Relaxed surfaces of BaNbTi8AlGa26O5 (I4mm)

Miller indices refer to the conventional cell with roughly a = 3.8 Å, c = 85.6 Å. A slab's termination, or an adsorbate's site, needn't be the most stable one. Unless it was free, the lattice is the bulk crystal's, which may come from another functional.

A (001) slab with H added as an adsorbate (Al2Ba2Ga52HNb2O10Ti16), relaxed in r2SCAN with the first 76 atoms held:
85
Lattice="3.8143 3.8143 0 -3.8143 3.8143 0 0 0 56.4978" pbc="T T F"
O 0 1.907 6.73
O -1.907 3.814 6.73
O 1.907 3.814 6.73
O 0 5.721 6.73
Ti 0 0 6.866
Ti 0 3.814 6.866
O 0 0 8.794
Ba -1.907 1.907 8.757
Ba 1.907 1.907 8.757
O 0 3.814 8.794
Al 0 0 10.65
Al 0 3.814 10.65
O 0 1.907 10.856
O -1.907 3.814 10.856
O 1.907 3.814 10.856
O 0 5.721 10.856
Ga 0 1.907 12.873
Ga -1.907 3.814 12.873
Ga 1.907 3.814 12.873
Ga 0 5.721 12.873
Ti -1.907 1.907 14.832
Ti 1.907 1.907 14.832
Ga 0 0 15.065
Ga 0 3.814 15.065
Ga 0 1.907 17.09
Ga -1.907 3.814 17.09
Ga 1.907 3.814 17.09
Ga 0 5.721 17.09
Ti 0 0 19.213
Ti 0 3.814 19.213
Ga -1.907 1.907 19.292
Ga 1.907 1.907 19.292
Ga 0 1.907 21.41
Ga -1.907 3.814 21.41
Ga 1.907 3.814 21.41
Ga 0 5.721 21.41
Ga 0 0 23.594
Ti -1.907 1.907 23.56
Ti 1.907 1.907 23.56
Ga 0 3.814 23.594
Ga 0 1.907 25.741
Ga -1.907 3.814 25.741
Ga 1.907 3.814 25.741
Ga 0 5.721 25.741
Ti 0 0 27.905
Ga -1.907 1.907 27.908
Ga 1.907 1.907 27.908
Ti 0 3.814 27.905
Ga 0 1.907 30.071
Ga -1.907 3.814 30.071
Ga 1.907 3.814 30.071
Ga 0 5.721 30.071
Ga 0 0 32.222
Ti -1.907 1.907 32.246
Ti 1.907 1.907 32.246
Ga 0 3.814 32.222
Ga 0 1.907 34.4
Ga -1.907 3.814 34.4
Ga 1.907 3.814 34.4
Ga 0 5.721 34.4
Ga -1.907 1.907 36.518
Ga 1.907 1.907 36.518
Ti 0 0 36.597
Ti 0 3.814 36.597
Ga 0 1.907 38.732
Ga -1.907 3.814 38.732
Ga 1.907 3.814 38.732
Ga 0 5.721 38.732
Ga 0 0 40.767
Ga 0 3.814 40.767
Ti -1.907 1.907 40.95
Ti 1.907 1.907 40.95
Ga 0 1.907 43
Ga -1.907 3.814 43
Ga 1.907 3.814 43
Ga 0 5.721 43
Ga 1.907 1.982 45.223
Nb -3.741 3.814 45.217
Nb -0.073 3.814 45.217
Ga 1.907 5.646 45.223
Ga 0 1.907 47.289
Ga 0 5.721 47.289
Ga -1.907 3.814 47.444
Ga 1.907 3.814 47.593
H -1.907 3.814 48.998

A (001) slab with H added as an adsorbate (Al2Ba2Ga52HNb2O10Ti16), relaxed in r2SCAN with the first 76 atoms held:
85
Lattice="3.8143 3.8143 0 -3.8143 3.8143 0 0 0 56.4978" pbc="T T F"
O 0 1.907 6.73
O -1.907 3.814 6.73
O 1.907 3.814 6.73
O 0 5.721 6.73
Ti 0 0 6.866
Ti 0 3.814 6.866
O 0 0 8.794
Ba -1.907 1.907 8.757
Ba 1.907 1.907 8.757
O 0 3.814 8.794
Al 0 0 10.65
Al 0 3.814 10.65
O 0 1.907 10.856
O -1.907 3.814 10.856
O 1.907 3.814 10.856
O 0 5.721 10.856
Ga 0 1.907 12.873
Ga -1.907 3.814 12.873
Ga 1.907 3.814 12.873
Ga 0 5.721 12.873
Ti -1.907 1.907 14.832
Ti 1.907 1.907 14.832
Ga 0 0 15.065
Ga 0 3.814 15.065
Ga 0 1.907 17.09
Ga -1.907 3.814 17.09
Ga 1.907 3.814 17.09
Ga 0 5.721 17.09
Ti 0 0 19.213
Ti 0 3.814 19.213
Ga -1.907 1.907 19.292
Ga 1.907 1.907 19.292
Ga 0 1.907 21.41
Ga -1.907 3.814 21.41
Ga 1.907 3.814 21.41
Ga 0 5.721 21.41
Ga 0 0 23.594
Ti -1.907 1.907 23.56
Ti 1.907 1.907 23.56
Ga 0 3.814 23.594
Ga 0 1.907 25.741
Ga -1.907 3.814 25.741
Ga 1.907 3.814 25.741
Ga 0 5.721 25.741
Ti 0 0 27.905
Ga -1.907 1.907 27.908
Ga 1.907 1.907 27.908
Ti 0 3.814 27.905
Ga 0 1.907 30.071
Ga -1.907 3.814 30.071
Ga 1.907 3.814 30.071
Ga 0 5.721 30.071
Ga 0 0 32.222
Ti -1.907 1.907 32.246
Ti 1.907 1.907 32.246
Ga 0 3.814 32.222
Ga 0 1.907 34.4
Ga -1.907 3.814 34.4
Ga 1.907 3.814 34.4
Ga 0 5.721 34.4
Ga -1.907 1.907 36.518
Ga 1.907 1.907 36.518
Ti 0 0 36.597
Ti 0 3.814 36.597
Ga 0 1.907 38.732
Ga -1.907 3.814 38.732
Ga 1.907 3.814 38.732
Ga 0 5.721 38.732
Ga 0 0 40.767
Ga 0 3.814 40.767
Ti -1.907 1.907 40.95
Ti 1.907 1.907 40.95
Ga 0 1.907 43
Ga -1.907 3.814 43
Ga 1.907 3.814 43
Ga 0 5.721 43
Ga 1.936 1.936 45.147
Nb -0.015 3.799 45.134
Nb 0.018 0.018 45.344
Ga 1.899 5.713 45.308
Ga 0.108 2.002 47.414
Ga 1.87 3.841 47.422
Ga -1.813 3.922 47.414
Ga 0.026 5.684 47.422
H -1.01 2.805 48.504

A (001) slab with OH added as an adsorbate (Al2Ba2Ga52HNb2O11Ti16), relaxed in r2SCAN with the first 76 atoms held:
86
Lattice="3.8143 3.8143 0 -3.8143 3.8143 0 0 0 56.4978" pbc="T T F"
O 0 1.907 6.73
O -1.907 3.814 6.73
O 1.907 3.814 6.73
O 0 5.721 6.73
Ti 0 0 6.866
Ti 0 3.814 6.866
O 0 0 8.794
Ba -1.907 1.907 8.757
Ba 1.907 1.907 8.757
O 0 3.814 8.794
Al 0 0 10.65
Al 0 3.814 10.65
O 0 1.907 10.856
O -1.907 3.814 10.856
O 1.907 3.814 10.856
O 0 5.721 10.856
Ga 0 1.907 12.873
Ga -1.907 3.814 12.873
Ga 1.907 3.814 12.873
Ga 0 5.721 12.873
Ti -1.907 1.907 14.832
Ti 1.907 1.907 14.832
Ga 0 0 15.065
Ga 0 3.814 15.065
Ga 0 1.907 17.09
Ga -1.907 3.814 17.09
Ga 1.907 3.814 17.09
Ga 0 5.721 17.09
Ti 0 0 19.213
Ti 0 3.814 19.213
Ga -1.907 1.907 19.292
Ga 1.907 1.907 19.292
Ga 0 1.907 21.41
Ga -1.907 3.814 21.41
Ga 1.907 3.814 21.41
Ga 0 5.721 21.41
Ga 0 0 23.594
Ti -1.907 1.907 23.56
Ti 1.907 1.907 23.56
Ga 0 3.814 23.594
Ga 0 1.907 25.741
Ga -1.907 3.814 25.741
Ga 1.907 3.814 25.741
Ga 0 5.721 25.741
Ti 0 0 27.905
Ga -1.907 1.907 27.908
Ga 1.907 1.907 27.908
Ti 0 3.814 27.905
Ga 0 1.907 30.071
Ga -1.907 3.814 30.071
Ga 1.907 3.814 30.071
Ga 0 5.721 30.071
Ga 0 0 32.222
Ti -1.907 1.907 32.246
Ti 1.907 1.907 32.246
Ga 0 3.814 32.222
Ga 0 1.907 34.4
Ga -1.907 3.814 34.4
Ga 1.907 3.814 34.4
Ga 0 5.721 34.4
Ga -1.907 1.907 36.518
Ga 1.907 1.907 36.518
Ti 0 0 36.597
Ti 0 3.814 36.597
Ga 0 1.907 38.732
Ga -1.907 3.814 38.732
Ga 1.907 3.814 38.732
Ga 0 5.721 38.732
Ga 0 0 40.767
Ga 0 3.814 40.767
Ti -1.907 1.907 40.95
Ti 1.907 1.907 40.95
Ga 0 1.907 43
Ga -1.907 3.814 43
Ga 1.907 3.814 43
Ga 0 5.721 43
Ga 1.933 1.933 45.013
Nb -0.014 3.8 45.22
Ga 1.897 5.71 45.241
Nb -3.803 3.824 45.323
Ga 0.14 1.97 47.361
Ga 1.883 3.848 47.399
Ga -1.845 3.953 47.361
Ga 0.029 5.7 47.396
O -0.995 2.82 48.753
H -1.637 2.177 49.1

A (001) slab with OH added as an adsorbate (Al2Ba2Ga52HNb2O11Ti16), relaxed in r2SCAN with the first 76 atoms held:
86
Lattice="3.8143 3.8143 0 -3.8143 3.8143 0 0 0 56.4978" pbc="T T F"
O 0 1.907 6.73
O -1.907 3.814 6.73
O 1.907 3.814 6.73
O 0 5.721 6.73
Ti 0 0 6.866
Ti 0 3.814 6.866
O 0 0 8.794
Ba -1.907 1.907 8.757
Ba 1.907 1.907 8.757
O 0 3.814 8.794
Al 0 0 10.65
Al 0 3.814 10.65
O 0 1.907 10.856
O -1.907 3.814 10.856
O 1.907 3.814 10.856
O 0 5.721 10.856
Ga 0 1.907 12.873
Ga -1.907 3.814 12.873
Ga 1.907 3.814 12.873
Ga 0 5.721 12.873
Ti -1.907 1.907 14.832
Ti 1.907 1.907 14.832
Ga 0 0 15.065
Ga 0 3.814 15.065
Ga 0 1.907 17.09
Ga -1.907 3.814 17.09
Ga 1.907 3.814 17.09
Ga 0 5.721 17.09
Ti 0 0 19.213
Ti 0 3.814 19.213
Ga -1.907 1.907 19.292
Ga 1.907 1.907 19.292
Ga 0 1.907 21.41
Ga -1.907 3.814 21.41
Ga 1.907 3.814 21.41
Ga 0 5.721 21.41
Ga 0 0 23.594
Ti -1.907 1.907 23.56
Ti 1.907 1.907 23.56
Ga 0 3.814 23.594
Ga 0 1.907 25.741
Ga -1.907 3.814 25.741
Ga 1.907 3.814 25.741
Ga 0 5.721 25.741
Ti 0 0 27.905
Ga -1.907 1.907 27.908
Ga 1.907 1.907 27.908
Ti 0 3.814 27.905
Ga 0 1.907 30.071
Ga -1.907 3.814 30.071
Ga 1.907 3.814 30.071
Ga 0 5.721 30.071
Ga 0 0 32.222
Ti -1.907 1.907 32.246
Ti 1.907 1.907 32.246
Ga 0 3.814 32.222
Ga 0 1.907 34.4
Ga -1.907 3.814 34.4
Ga 1.907 3.814 34.4
Ga 0 5.721 34.4
Ga -1.907 1.907 36.518
Ga 1.907 1.907 36.518
Ti 0 0 36.597
Ti 0 3.814 36.597
Ga 0 1.907 38.732
Ga -1.907 3.814 38.732
Ga 1.907 3.814 38.732
Ga 0 5.721 38.732
Ga 0 0 40.767
Ga 0 3.814 40.767
Ti -1.907 1.907 40.95
Ti 1.907 1.907 40.95
Ga 0 1.907 43
Ga -1.907 3.814 43
Ga 1.907 3.814 43
Ga 0 5.721 43
Ga 1.907 1.966 45.174
Nb -3.761 3.81 45.224
Nb -0.053 3.811 45.227
Ga 1.908 5.659 45.202
Ga 0.011 1.914 47.29
Ga -0.006 5.732 47.29
Ga -1.905 3.838 47.437
Ga 1.908 3.837 47.561
O -1.898 3.592 49.25
H -1.892 4.432 49.722
